Relaxed structures from a DFT study of interstitial H in amorphous InGaZnO4 (cooled at 3 K/ps)

They can include metastable forms and reference structures, such as a clean host or a free molecule. Learned potentials proposed many of the starting structures, and made any amorphous part.

A periodic cell (Ga24HIn24O96Zn24, charge +1), relaxed in r2SCAN:
169
Lattice="12.7998 0 0 0 12.7998 0 0 0 12.7998" pbc="T T T"
O 6.998 11.381 0.084
In 1.583 2.531 0.16
O 4.119 6.495 0.241
O 6.432 8.713 0.387
O 1.603 11.871 0.363
O 9.615 10.409 0.628
O 11.503 12.312 0.733
O 1.815 4.73 0.819
In 9.936 6.363 0.839
O 4.462 3.51 0.853
O 11.358 7.764 0.95
Ga 3.498 8.135 0.933
O 12.54 2.005 1.12
O 1.681 8.154 1.064
O 8.981 4.494 1.208
O 4.548 10.839 1.24
Ga 3.627 5.083 1.307
In 3.287 12.578 1.273
O 11.68 4.938 1.369
O 12.595 9.862 1.544
Ga 0.223 11.614 1.526
O 5.2 0.613 1.567
Zn 9.528 12.277 1.606
In 10.729 3.153 1.771
O 6.473 6.186 1.807
Ga 6.22 11.784 1.767
O 2.43 1.602 1.879
O 9.787 1.345 2.084
Ga 5.061 2.349 2.157
Ga 0.513 5.127 2.199
Ga 7.509 4.78 2.288
In 10.548 9.22 2.299
O 8.868 7.859 2.445
Zn 6.816 8.332 2.361
O 6.808 3.034 2.473
O 4.329 8.237 2.583
O 7.687 12.652 2.565
Ga 0.769 8.631 2.669
In 0.727 1.627 3.127
O 3.543 5.255 3.106
O 0.581 6.713 3.117
O 6.419 10.371 3.069
O 10.051 11.097 3.218
O 0.297 12.255 3.275
O 0.86 3.745 3.354
In 4.198 10.138 3.441
In 8.309 1.699 3.527
O 3.173 11.992 3.544
O 1.982 9.501 3.842
O 4.39 2.594 3.857
O 11.976 8.807 3.859
O 9.989 3.153 4.002
Zn 2.677 3.736 4.131
O 7.92 5.011 4.07
In 4.663 6.682 4.076
In 8.089 11.261 4.087
Zn 8.501 6.983 4.237
H 10.753 2.508 4.277
O 6.51 7.696 4.331
Zn 3.763 0.82 4.426
Zn 6.193 3.781 4.432
O 10.446 6.252 4.404
Ga 12.03 7.056 4.404
In 11.157 12.438 4.392
O 11.856 1.6 4.51
O 9.112 0.16 5.012
O 1.891 1.631 5.019
In 1.481 11.371 5.007
O 7.168 2.321 5.158
In 9.653 4.652 5.45
O 5.369 5.16 5.443
O 8.264 9.764 5.437
Zn 1.835 8.325 5.469
O 4.703 10.035 5.546
O 5.351 0.028 5.563
O 3.407 7.278 5.722
Zn 0.05 2.521 5.889
O 0.357 7.043 5.878
O 2.199 4.244 6.015
In 6.399 8.919 6.019
O 12.237 11.619 5.978
Ga 5.965 1.582 6.336
O 12.093 4.268 6.275
O 8.51 6.435 6.322
Ga 0.83 5.37 6.429
Zn 4.07 4.303 6.589
O 1.394 9.852 6.573
Ga 4.472 11.546 6.585
O 2.771 12.274 6.568
Zn 6.694 5.844 6.697
Zn 8.693 0.548 6.832
O 4.408 2.43 6.843
Zn 12.256 9.746 6.993
In 2.529 1.513 7.08
Ga 9.013 10.004 7.112
O 10.48 8.995 7.341
O 5.714 7.489 7.447
O 9.544 4.039 7.498
Ga 3.873 7.263 7.481
O 0.404 1.435 7.632
Zn 9.746 7.196 7.601
Zn 12.018 12.693 7.622
O 7.193 1.433 7.675
O 8.611 11.631 7.789
O 7.447 9.344 7.915
O 10.202 0.988 8.115
Zn 11.585 4.76 8.127
O 3.848 5.493 8.129
O 0.74 5.569 8.321
O 4.992 11.094 8.304
O 6.442 4.806 8.353
Zn 1.906 9.858 8.523
Ga 9.895 2.662 8.703
Zn 8.262 4.888 8.798
O 3.128 8.285 8.803
O 0.122 9.045 8.832
O 10.984 6.397 8.886
O 11.438 11.383 8.882
O 2.339 2.723 8.979
Zn 6.852 10.989 8.979
Zn 2.247 4.732 9.058
O 4.531 0.831 9.322
O 8.491 6.8 9.311
In 6.748 7.964 9.316
Zn 0.004 7.175 9.366
O 11.451 3.304 9.487
In 6.63 1.859 9.569
Ga 5.063 5.103 9.581
In 9.581 12.229 9.592
In 0.401 2.173 9.672
Ga 4.04 11.885 9.717
O 2.283 11.368 9.758
O 8.488 3.09 9.86
Ga 11.533 9.769 9.867
O 7.433 12.561 10.045
Ga 3.614 2.136 10.217
O 5.069 3.322 10.199
O 5.474 6.756 10.475
O 3.208 5.311 10.639
Ga 9.918 6.886 10.562
O 6.632 9.625 10.641
In 3.334 7.458 10.734
O 9.728 10.293 10.664
O 11.314 8.093 10.825
O 1.168 7.195 11.133
O 0.151 0.851 11.227
Zn 1.114 11.865 11.249
O 0.676 3.699 11.308
Zn 11.623 4.105 11.45
O 4.895 11.719 11.361
O 10.194 0.051 11.481
O 12.416 10.443 11.487
O 10.17 5.321 11.565
O 6.675 1.697 11.747
Ga 6.525 12.668 11.668
O 2.997 1.605 11.8
Zn 1.565 5.4 11.78
In 8.693 3.695 11.92
O 6.897 4.684 11.94
O 8.635 7.382 12.065
O 3.802 8.989 12.078
In 8.229 9.478 12.118
Ga 10.758 11.165 12.136
Zn 5.585 3.268 12.159
Ga 5.317 10.079 12.295
Ga 11.499 1.088 12.437
O 10.503 2.706 12.359
In 6.388 6.639 12.541
In 0.024 8.488 12.466

A periodic cell (Ga24HIn24O96Zn24, charge +1), relaxed in HSE06:
169
Lattice="12.7998 0 0 0 12.7998 0 0 0 12.7998" pbc="T T T"
O 6.979 11.376 0.086
In 1.576 2.529 0.164
O 4.122 6.484 0.264
O 6.442 8.706 0.381
O 1.601 11.885 0.384
O 9.607 10.407 0.624
O 11.494 12.32 0.733
O 1.821 4.72 0.824
In 9.943 6.37 0.831
O 4.482 3.506 0.864
O 11.35 7.773 0.934
Ga 3.493 8.12 0.944
O 12.53 2.011 1.103
O 1.679 8.175 1.066
O 8.989 4.511 1.196
O 4.542 10.839 1.249
Ga 3.631 5.068 1.318
In 3.269 12.557 1.34
O 11.668 4.93 1.386
O 12.587 9.867 1.547
Ga 0.209 11.617 1.528
O 5.18 0.602 1.602
Zn 9.532 12.292 1.61
In 10.717 3.152 1.749
O 6.51 6.197 1.791
Ga 6.217 11.789 1.769
O 2.401 1.587 1.874
O 9.765 1.372 2.081
Ga 5.075 2.345 2.164
Ga 0.508 5.115 2.195
Ga 7.52 4.78 2.279
In 10.55 9.225 2.289
Zn 6.83 8.315 2.363
O 6.814 3.04 2.481
O 8.885 7.866 2.457
O 4.315 8.239 2.596
O 7.689 12.654 2.568
Ga 0.761 8.634 2.668
In 0.714 1.628 3.123
O 3.56 5.261 3.109
O 0.567 6.707 3.095
O 6.419 10.383 3.067
O 10.058 11.104 3.217
O 0.863 3.735 3.34
O 0.296 12.257 3.277
In 4.209 10.135 3.444
In 8.308 1.695 3.539
O 3.174 11.977 3.554
O 4.384 2.586 3.85
O 11.964 8.789 3.838
O 1.966 9.504 3.846
O 9.975 3.149 4.019
Zn 2.675 3.738 4.127
O 7.925 5.01 4.06
In 4.647 6.691 4.096
In 8.099 11.262 4.071
Zn 8.51 6.974 4.239
H 10.736 2.512 4.276
O 6.498 7.692 4.343
Zn 3.756 0.819 4.44
Zn 6.2 3.783 4.426
O 10.453 6.243 4.439
Ga 12.032 7.046 4.391
In 11.157 12.439 4.396
O 11.847 1.595 4.491
O 9.111 0.151 5.014
O 1.874 1.649 5.023
In 1.472 11.358 5.007
O 7.156 2.311 5.156
O 5.368 5.16 5.437
O 8.23 9.793 5.437
In 9.64 4.648 5.45
Zn 1.826 8.33 5.475
O 4.71 10.049 5.538
O 5.341 0.037 5.571
O 3.419 7.308 5.735
Zn 0.043 2.508 5.878
O 0.368 7.027 5.851
O 2.216 4.271 6.005
In 6.387 8.928 6.014
O 12.237 11.634 5.973
Ga 5.956 1.584 6.342
O 12.117 4.256 6.286
O 8.514 6.41 6.329
Ga 0.835 5.366 6.429
O 2.768 12.288 6.539
Zn 4.078 4.301 6.593
O 1.383 9.863 6.577
Ga 4.466 11.554 6.578
Zn 6.681 5.862 6.69
Zn 8.684 0.535 6.845
O 4.393 2.419 6.84
Zn 12.243 9.766 7.009
In 2.514 1.516 7.067
Ga 8.996 10.002 7.102
O 10.463 8.995 7.291
O 9.561 4.024 7.494
Ga 3.882 7.267 7.489
O 5.715 7.506 7.45
O 0.412 1.431 7.647
Zn 9.756 7.199 7.594
Zn 12.013 12.697 7.63
O 7.181 1.439 7.681
O 8.617 11.62 7.801
O 7.439 9.337 7.903
O 10.188 0.982 8.133
Zn 11.598 4.754 8.128
O 3.864 5.5 8.129
O 0.749 5.578 8.317
O 4.986 11.112 8.294
O 6.453 4.837 8.354
Zn 1.901 9.852 8.531
Ga 9.898 2.658 8.712
Zn 8.276 4.89 8.771
O 3.132 8.281 8.812
O 0.113 9.049 8.835
O 10.985 6.39 8.884
O 11.433 11.369 8.877
O 2.34 2.728 8.966
Zn 2.26 4.74 9.046
Zn 6.847 10.976 8.98
O 4.54 0.832 9.348
O 8.502 6.807 9.312
In 6.764 7.957 9.313
Zn 0.002 7.177 9.373
O 11.464 3.289 9.48
In 6.635 1.843 9.578
Ga 5.077 5.115 9.579
In 9.585 12.21 9.595
In 0.421 2.179 9.678
Ga 4.038 11.886 9.714
O 2.286 11.371 9.762
O 8.491 3.093 9.863
Ga 11.544 9.774 9.888
O 7.443 12.549 10.044
Ga 3.622 2.156 10.202
O 5.079 3.334 10.188
O 5.486 6.762 10.478
O 3.214 5.335 10.629
Ga 9.927 6.89 10.557
O 6.664 9.605 10.636
In 3.337 7.465 10.733
O 9.741 10.287 10.674
O 11.325 8.089 10.82
O 1.177 7.2 11.149
O 0.138 0.85 11.208
O 0.677 3.704 11.309
O 4.905 11.679 11.34
Zn 1.122 11.87 11.265
Zn 11.618 4.085 11.434
O 10.201 0.039 11.473
O 12.417 10.438 11.505
O 10.183 5.328 11.56
O 6.634 1.666 11.727
Ga 6.514 12.642 11.65
O 2.97 1.654 11.772
Zn 1.587 5.396 11.783
In 8.708 3.738 11.903
O 6.903 4.683 11.958
O 8.65 7.382 12.066
O 3.82 8.964 12.091
In 8.235 9.466 12.117
Ga 10.755 11.162 12.143
Zn 5.59 3.262 12.152
O 10.486 2.703 12.349
Ga 5.318 10.071 12.317
Ga 11.497 1.087 12.422
In 6.383 6.638 12.541
In 0.026 8.483 12.47

A periodic cell (Ga24HIn24O96Zn24, charge -1), relaxed in r2SCAN:
169
Lattice="12.7998 0 0 0 12.7998 0 0 0 12.7998" pbc="T T T"
O 6.903 11.35 0.047
In 1.559 2.441 0.104
H 8.825 0.368 0.226
O 1.667 11.783 0.217
O 4.122 6.416 0.311
O 6.402 8.717 0.379
In 3.519 12.703 0.443
O 9.632 10.383 0.542
O 11.551 12.257 0.686
In 9.808 6.399 0.808
O 4.628 3.514 0.908
O 1.872 4.639 0.875
O 11.329 7.69 0.957
Ga 3.48 8.063 0.953
O 1.659 8.022 1.062
O 12.574 1.953 1.181
O 11.769 4.798 1.182
O 9.043 4.489 1.253
O 4.512 10.879 1.277
O 5.305 0.62 1.362
Ga 3.672 4.997 1.387
O 12.614 9.804 1.449
Ga 0.333 11.551 1.424
Zn 9.495 12.283 1.592
O 2.515 1.446 1.694
O 6.478 6.122 1.817
Ga 6.19 11.78 1.776
In 10.774 3.063 1.921
Ga 5.303 2.276 2.104
Ga 0.514 5.063 2.169
In 10.53 9.218 2.249
Ga 7.54 4.729 2.297
O 7.059 2.916 2.412
O 8.802 7.891 2.393
Zn 6.747 8.386 2.366
O 10.103 1.131 2.505
O 4.335 8.216 2.592
Ga 0.739 8.566 2.639
O 7.638 12.703 2.629
In 0.965 1.437 3.103
O 0.498 6.631 3.101
O 6.406 10.366 3.073
O 3.481 5.185 3.185
O 10.003 11.067 3.17
O 0.344 12.131 3.171
O 0.676 3.69 3.41
In 4.123 10.162 3.402
In 8.445 1.717 3.695
O 4.669 2.56 3.788
O 11.952 8.774 3.789
O 1.952 9.424 3.798
O 3.163 11.932 3.8
O 10.111 3.272 4.035
O 7.81 5.029 4.094
In 4.633 6.663 4.105
In 8.078 11.273 4.094
Zn 2.648 3.669 4.195
Zn 8.426 7.038 4.21
In 11.16 12.541 4.203
Zn 3.97 0.78 4.346
O 10.343 6.318 4.358
Ga 11.97 7.041 4.401
O 6.466 7.716 4.351
Zn 6.185 3.75 4.477
O 12.312 1.375 4.65
O 2.303 1.769 4.764
Zn 12.018 3.186 4.848
In 1.468 11.356 5.013
O 9.128 0.118 5.069
O 7.234 2.368 5.296
In 9.519 4.72 5.448
O 5.333 5.157 5.477
Zn 1.795 8.334 5.454
O 8.217 9.776 5.451
O 5.434 0.03 5.626
O 4.643 10.066 5.574
O 3.361 7.264 5.729
O 0.343 7.052 5.841
O 12.174 11.58 5.85
In 6.332 8.973 6.035
O 2.155 4.219 6.079
O 11.939 4.521 6.189
O 8.453 6.477 6.322
Ga 5.942 1.612 6.424
Ga 0.796 5.381 6.435
Zn 4.051 4.297 6.637
O 1.353 9.857 6.56
Ga 4.403 11.609 6.596
O 2.715 12.362 6.613
Zn 6.65 5.88 6.715
Zn 8.629 0.55 6.847
In 2.312 1.659 6.876
O 4.352 2.424 6.883
Zn 12.181 9.862 7.014
Ga 8.952 10.003 7.131
O 10.418 8.993 7.37
Zn 12.049 12.745 7.427
O 9.495 4.043 7.489
Ga 3.835 7.27 7.483
O 5.666 7.514 7.451
Zn 9.695 7.194 7.619
O 0.466 1.332 7.805
O 7.154 1.387 7.77
O 8.514 11.627 7.833
O 7.397 9.348 7.932
O 10.201 0.982 8.032
Zn 11.537 4.73 8.133
O 3.818 5.511 8.155
O 0.7 5.544 8.32
O 5.001 11.143 8.326
O 6.41 4.851 8.363
Zn 1.854 9.873 8.482
Ga 9.904 2.647 8.671
O 11.482 11.292 8.684
Zn 8.223 4.84 8.84
O 3.086 8.298 8.797
O 0.103 8.981 8.804
O 10.943 6.383 8.883
O 2.348 2.775 9.034
Zn 2.218 4.743 9.083
Zn 6.852 11.055 9.074
O 8.453 6.784 9.315
In 6.719 7.973 9.322
O 4.656 0.805 9.432
Zn 12.771 7.133 9.367
O 11.434 3.288 9.463
In 9.704 12.21 9.476
Ga 5.048 5.111 9.604
In 6.666 1.74 9.704
In 0.38 2.205 9.693
O 2.23 11.395 9.651
Ga 4.011 11.875 9.744
O 8.509 3.068 9.845
Ga 11.507 9.719 9.806
Ga 3.659 2.138 10.156
O 5.116 3.323 10.24
O 7.628 12.605 10.252
O 5.438 6.784 10.483
Ga 9.901 6.831 10.552
O 6.583 9.674 10.628
O 9.739 10.303 10.599
O 3.216 5.32 10.656
In 3.301 7.477 10.717
O 11.287 8.059 10.825
O 1.151 7.148 11.139
Zn 1.079 11.813 11.15
O 10.507 0.041 11.263
O 0.342 0.948 11.351
O 0.652 3.726 11.374
O 12.421 10.395 11.404
O 4.487 11.661 11.501
O 10.143 5.287 11.596
O 3.144 1.621 11.809
Zn 1.624 5.381 11.848
O 7.006 1.92 11.873
In 8.689 3.602 11.939
O 6.969 4.774 11.895
Zn 11.683 4.189 11.958
O 8.61 7.411 12.031
Ga 7.556 0.134 12.096
O 3.805 8.918 12.122
In 8.184 9.495 12.092
Ga 10.8 11.155 12.08
Zn 5.659 3.37 12.151
Ga 5.264 10.147 12.304
Ga 11.595 1.066 12.464
O 10.481 2.615 12.518
In 12.788 8.438 12.45
In 6.351 6.651 12.566

A periodic cell (Ga24HIn24O96Zn24, charge -1), relaxed in HSE06:
169
Lattice="12.7998 0 0 0 12.7998 0 0 0 12.7998" pbc="T T T"
O 6.896 11.362 0.042
In 1.541 2.43 0.107
H 8.831 0.38 0.205
O 1.662 11.794 0.226
O 4.133 6.408 0.334
O 6.408 8.721 0.368
O 9.625 10.378 0.535
In 3.512 12.703 0.451
O 11.544 12.259 0.683
In 9.771 6.429 0.796
O 4.646 3.516 0.912
O 1.881 4.633 0.881
O 11.311 7.689 0.939
Ga 3.476 8.049 0.962
O 1.657 8.032 1.06
O 12.559 1.952 1.172
O 9.055 4.508 1.248
O 11.776 4.775 1.201
O 4.511 10.883 1.282
O 5.284 0.617 1.385
Ga 3.677 4.986 1.394
O 12.61 9.801 1.442
Ga 0.324 11.549 1.422
Zn 9.495 12.294 1.593
O 2.486 1.438 1.692
O 6.532 6.146 1.794
Ga 6.19 11.784 1.77
In 10.759 3.061 1.916
Ga 5.303 2.278 2.111
Ga 0.522 5.048 2.171
In 10.534 9.221 2.235
Ga 7.555 4.734 2.292
O 7.05 2.931 2.434
O 8.818 7.897 2.397
Zn 6.753 8.375 2.361
O 10.074 1.154 2.496
O 4.322 8.217 2.604
Ga 0.735 8.564 2.634
O 7.634 12.703 2.629
In 0.954 1.43 3.104
O 0.486 6.624 3.081
O 6.409 10.371 3.062
O 3.504 5.189 3.187
O 10.008 11.068 3.166
O 0.342 12.127 3.168
O 0.69 3.68 3.408
In 4.132 10.159 3.403
In 8.441 1.714 3.702
O 4.651 2.552 3.785
O 11.943 8.759 3.764
O 1.941 9.417 3.797
O 3.16 11.906 3.815
O 10.102 3.283 4.032
O 7.814 5.03 4.088
In 4.618 6.669 4.126
In 8.084 11.272 4.074
Zn 2.648 3.66 4.197
Zn 8.426 7.029 4.21
In 11.16 12.528 4.208
Zn 3.952 0.77 4.353
O 10.345 6.322 4.395
Ga 11.971 7.034 4.385
O 6.455 7.709 4.359
Zn 6.181 3.745 4.467
O 12.281 1.377 4.608
O 2.281 1.752 4.776
Zn 12.012 3.192 4.831
In 1.467 11.339 5.008
O 9.125 0.111 5.064
O 7.219 2.354 5.288
In 9.512 4.719 5.443
O 5.33 5.15 5.473
Zn 1.791 8.332 5.455
O 8.186 9.806 5.45
O 5.416 0.034 5.632
O 4.661 10.069 5.571
O 3.373 7.286 5.744
O 0.351 7.037 5.814
O 12.186 11.596 5.847
In 6.329 8.968 6.032
O 2.17 4.241 6.066
O 11.96 4.507 6.193
O 8.45 6.456 6.331
Ga 5.933 1.607 6.426
Ga 0.801 5.378 6.431
Zn 4.052 4.29 6.644
O 1.342 9.858 6.557
Ga 4.405 11.603 6.596
O 2.716 12.344 6.607
Zn 6.638 5.883 6.714
Zn 8.624 0.537 6.854
In 2.321 1.624 6.876
O 4.338 2.411 6.884
Zn 12.171 9.871 7.018
Ga 8.938 10.004 7.12
O 10.405 8.998 7.322
Zn 12.056 12.747 7.439
O 9.501 4.032 7.473
Ga 3.845 7.27 7.495
O 5.669 7.523 7.458
Zn 9.7 7.201 7.611
O 0.501 1.312 7.829
O 7.142 1.391 7.77
O 8.521 11.617 7.845
O 7.394 9.339 7.92
O 10.192 0.976 8.041
Zn 11.55 4.734 8.127
O 3.831 5.513 8.159
O 0.712 5.557 8.312
O 5 11.165 8.331
O 6.414 4.863 8.371
Zn 1.852 9.873 8.482
Ga 9.911 2.648 8.664
O 11.477 11.288 8.686
Zn 8.233 4.842 8.816
O 3.09 8.294 8.804
O 0.095 8.989 8.807
O 10.943 6.382 8.878
O 2.349 2.783 9.064
Zn 2.228 4.748 9.077
Zn 6.854 11.047 9.073
O 8.462 6.79 9.316
In 6.734 7.969 9.321
O 11.453 3.273 9.427
Zn 12.77 7.139 9.367
O 4.661 0.813 9.472
In 9.708 12.203 9.479
Ga 5.056 5.121 9.608
In 6.67 1.738 9.704
In 0.391 2.211 9.7
O 2.237 11.394 9.658
O 8.519 3.074 9.838
Ga 11.517 9.728 9.823
Ga 4.012 11.88 9.755
Ga 3.662 2.148 10.18
O 5.115 3.335 10.25
O 7.636 12.609 10.245
O 5.448 6.79 10.483
Ga 9.909 6.832 10.546
O 6.607 9.663 10.618
O 9.748 10.304 10.602
O 3.217 5.35 10.651
In 3.298 7.488 10.716
O 11.292 8.06 10.818
O 1.153 7.154 11.153
Zn 1.08 11.815 11.157
O 10.505 0.033 11.262
O 0.326 0.953 11.341
O 0.647 3.728 11.391
O 12.417 10.391 11.418
O 4.473 11.644 11.511
O 10.148 5.298 11.597
O 3.127 1.621 11.821
O 7.013 1.917 11.856
In 8.704 3.623 11.918
O 6.987 4.782 11.911
Zn 1.639 5.377 11.85
Zn 11.685 4.196 12.007
O 8.611 7.423 12.022
Ga 7.56 0.134 12.084
O 3.817 8.896 12.133
In 8.182 9.498 12.086
Ga 10.795 11.155 12.083
Zn 5.683 3.374 12.155
Ga 5.256 10.146 12.325
Ga 11.586 1.067 12.459
O 10.468 2.617 12.512
In 12.781 8.428 12.453
In 6.346 6.657 12.56

A periodic cell (Ga24HIn24O96Zn24, charge -1), relaxed in r2SCAN:
169
Lattice="12.7998 0 0 0 12.7998 0 0 0 12.7998" pbc="T T T"
In 1.538 2.463 0.102
O 6.887 11.356 0.058
H 8.807 0.381 0.222
O 1.656 11.784 0.221
O 4.099 6.428 0.313
O 6.398 8.721 0.39
In 3.503 12.712 0.447
O 9.616 10.392 0.55
O 11.541 12.26 0.689
In 9.941 6.292 0.779
O 4.586 3.521 0.91
O 1.828 4.652 0.875
O 11.315 7.723 0.957
Ga 3.469 8.077 0.96
O 1.647 8.038 1.07
O 12.556 1.965 1.165
O 9 4.465 1.23
O 11.696 4.856 1.269
O 4.5 10.889 1.282
O 5.285 0.635 1.37
Ga 3.636 5.011 1.385
Ga 0.323 11.556 1.431
O 12.599 9.814 1.461
Zn 9.479 12.292 1.592
O 2.493 1.457 1.687
O 6.444 6.13 1.836
Ga 6.174 11.796 1.784
In 10.767 3.075 1.883
Ga 5.279 2.294 2.109
Ga 0.478 5.083 2.187
Ga 7.525 4.752 2.304
In 10.499 9.217 2.265
O 7.03 2.939 2.425
Zn 6.757 8.407 2.386
O 10.083 1.157 2.477
O 8.774 7.94 2.457
O 4.318 8.227 2.6
Ga 0.723 8.582 2.65
O 7.626 12.717 2.633
In 0.95 1.446 3.101
O 0.5 6.652 3.122
O 6.387 10.386 3.087
O 3.461 5.196 3.185
O 9.991 11.085 3.171
O 0.337 12.14 3.175
O 0.669 3.697 3.412
In 4.113 10.17 3.409
In 8.441 1.736 3.69
O 4.649 2.57 3.796
O 11.936 8.786 3.802
O 1.938 9.436 3.81
O 3.153 11.942 3.803
O 10.092 3.281 4.033
O 7.805 5.049 4.098
In 4.623 6.668 4.103
In 8.066 11.288 4.099
Zn 2.639 3.676 4.194
Zn 8.423 7.061 4.232
In 11.153 12.543 4.204
Zn 3.962 0.787 4.35
O 10.341 6.33 4.39
Ga 11.965 7.055 4.419
O 6.444 7.726 4.372
Zn 6.176 3.758 4.474
O 12.293 1.382 4.642
O 2.29 1.773 4.758
Zn 11.996 3.197 4.827
In 1.461 11.361 5.018
O 9.124 0.135 5.069
O 7.231 2.381 5.297
In 9.503 4.722 5.45
O 5.323 5.161 5.478
Zn 1.79 8.338 5.463
O 8.198 9.792 5.46
O 5.428 0.036 5.632
O 4.62 10.077 5.585
O 3.351 7.263 5.738
O 0.339 7.054 5.862
O 12.164 11.579 5.85
In 6.31 8.987 6.045
O 2.15 4.214 6.087
O 11.939 4.511 6.194
O 8.443 6.472 6.337
Ga 5.942 1.621 6.424
Ga 0.791 5.378 6.443
Zn 4.046 4.304 6.643
O 1.346 9.863 6.569
Ga 4.391 11.621 6.605
O 2.704 12.377 6.617
Zn 6.634 5.891 6.718
Zn 8.63 0.558 6.85
In 2.308 1.677 6.865
O 4.352 2.431 6.882
Zn 12.174 9.859 7.015
Ga 8.938 10.009 7.137
O 10.405 8.999 7.38
Zn 12.037 12.738 7.426
O 9.505 4.049 7.511
Ga 3.82 7.271 7.494
O 5.651 7.522 7.462
Zn 9.685 7.2 7.627
O 0.444 1.343 7.775
O 7.156 1.402 7.771
O 8.51 11.636 7.836
O 7.382 9.361 7.941
O 10.198 0.993 8.052
Zn 11.516 4.732 8.118
O 3.805 5.511 8.166
O 0.68 5.529 8.332
O 4.99 11.144 8.333
O 6.402 4.861 8.369
Zn 1.845 9.867 8.491
Ga 9.881 2.65 8.691
O 11.475 11.296 8.69
O 3.073 8.293 8.813
O 0.089 8.978 8.806
Zn 8.214 4.855 8.851
O 10.926 6.374 8.893
O 2.348 2.766 9.01
Zn 2.206 4.74 9.098
Zn 6.842 11.059 9.085
O 8.436 6.802 9.321
In 6.697 7.983 9.33
O 4.648 0.803 9.433
Zn 12.754 7.131 9.374
O 11.429 3.285 9.509
In 9.693 12.205 9.483
Ga 5.04 5.117 9.612
In 6.65 1.741 9.704
In 0.401 2.162 9.669
O 2.218 11.398 9.653
Ga 11.494 9.717 9.809
Ga 4 11.874 9.75
O 8.492 3.077 9.859
Ga 3.649 2.136 10.15
O 5.102 3.323 10.233
O 7.613 12.611 10.255
O 5.425 6.788 10.494
Ga 9.873 6.849 10.563
O 6.581 9.678 10.643
O 9.731 10.295 10.603
O 3.197 5.313 10.672
In 3.293 7.47 10.738
O 11.28 8.054 10.827
O 1.137 7.155 11.145
Zn 1.07 11.806 11.156
O 10.492 0.032 11.27
O 0.325 0.938 11.34
O 0.653 3.717 11.333
O 12.409 10.394 11.408
Zn 11.581 4.047 11.54
O 4.477 11.67 11.507
O 10.119 5.266 11.559
O 3.12 1.632 11.802
Zn 1.578 5.386 11.85
O 6.976 1.923 11.88
O 6.925 4.775 11.894
In 8.626 3.582 11.967
Ga 7.536 0.134 12.1
O 8.626 7.39 12.063
O 3.798 8.929 12.128
In 8.183 9.474 12.111
Ga 10.788 11.151 12.088
Zn 5.61 3.374 12.151
Ga 5.259 10.156 12.314
Ga 11.583 1.061 12.463
O 10.466 2.615 12.468
In 12.787 8.453 12.458
In 6.351 6.655 12.587
